Relaxed structures: CdS0.8125Te0.1875/CdS on CdS0.8125Te0.1875(001)

Each layer is strained to the substrate's lattice, and an alloy is one quasirandom cell.

Bulk CdS, strained in its (001) plane (CdS), relaxed in r2SCAN+rVV10:
{"group": "I-4m2", "cell": {"a": 4.233, "c": 5.665}, "sites": [["Cd", "2d", 0, 0.5, 0.75], ["S", "2b", 0, 0, 0.5]]}

A superlattice of the two layers (48 Cd, 44 S and 4 Te atoms), relaxed in r2SCAN:
96
Lattice="8.4669 0 0 0 8.4669 0 0 0 34.901" pbc="T T T"
Cd 0 0.041 0.758
Cd 4.233 0.007 0.821
Cd 0 4.192 0.758
Cd 4.233 4.226 0.821
S 2.094 0.047 2.212
S 6.372 0.047 2.213
S 2.094 4.187 2.212
S 6.372 4.187 2.213
Cd 1.997 6.35 3.549
Cd 6.469 6.35 3.549
Cd 2.14 2.117 3.723
Cd 6.327 2.117 3.723
S 0 2.117 5.117
S 0 6.35 5.113
S 4.233 2.117 5.201
Te 4.233 6.35 5.188
Cd 0 0.001 6.534
Cd 0 4.233 6.534
Cd 4.234 0.135 6.81
Cd 4.234 4.099 6.81
S 2.025 0.019 8.096
S 6.442 0.019 8.096
S 2.025 4.214 8.096
S 6.442 4.214 8.096
Cd 1.958 2.117 9.545
Cd 6.509 2.117 9.545
Cd 1.974 6.35 9.515
Cd 6.493 6.35 9.514
S 0 2.117 11.143
Te 4.233 2.117 11.145
S 0 6.35 11.138
Te 4.233 6.35 11.143
Cd 0 0.012 12.572
Cd 0 4.221 12.572
Cd 4.233 4.236 12.945
Cd 4.233 8.464 12.945
S 2.006 0.036 14.179
S 6.461 0.036 14.179
S 2.006 4.198 14.179
S 6.46 4.198 14.179
Cd 1.922 6.35 15.536
Cd 6.545 6.35 15.536
Cd 2.069 2.117 15.678
Cd 6.397 2.117 15.678
S 4.233 2.117 17.063
Te 4.233 6.35 17.073
S 0 2.117 17.166
S 0 6.35 17.189
Cd 0 0.01 18.601
Cd 0 4.223 18.601
Cd 4.233 0.145 18.679
Cd 4.233 4.088 18.679
S 2.098 0.031 20.066
S 6.369 0.031 20.066
S 2.098 4.202 20.066
S 6.369 4.202 20.066
Cd 2.09 2.117 21.529
Cd 6.377 2.117 21.528
Cd 2.122 6.35 21.45
Cd 6.344 6.35 21.45
S 4.233 2.117 22.914
S 0 6.35 22.879
S 4.233 6.35 22.885
S 0 2.117 22.964
Cd 4.233 4.242 24.325
Cd 0 4.26 24.339
Cd 0 8.441 24.339
Cd 4.233 8.458 24.325
S 2.12 4.239 25.753
S 6.347 4.239 25.753
S 2.12 8.461 25.753
S 6.347 8.461 25.753
Cd 2.114 2.117 27.169
Cd 6.353 2.117 27.169
Cd 2.115 6.35 27.179
Cd 6.351 6.35 27.179
S 0 2.117 28.598
S 4.233 2.117 28.59
S 0 6.35 28.6
S 4.233 6.35 28.59
Cd 0 0 30.023
Cd 0 4.234 30.023
Cd 4.233 4.236 30.008
Cd 4.233 8.464 30.008
S 2.123 4.244 31.436
S 6.344 4.244 31.436
S 2.123 8.456 31.435
S 6.344 8.456 31.435
Cd 2.147 2.117 32.835
Cd 6.32 2.117 32.835
Cd 2.127 6.35 32.875
Cd 6.34 6.35 32.875
S 0 2.117 34.205
S 4.233 2.117 34.288
S 0 6.35 34.292
S 4.233 6.35 34.313
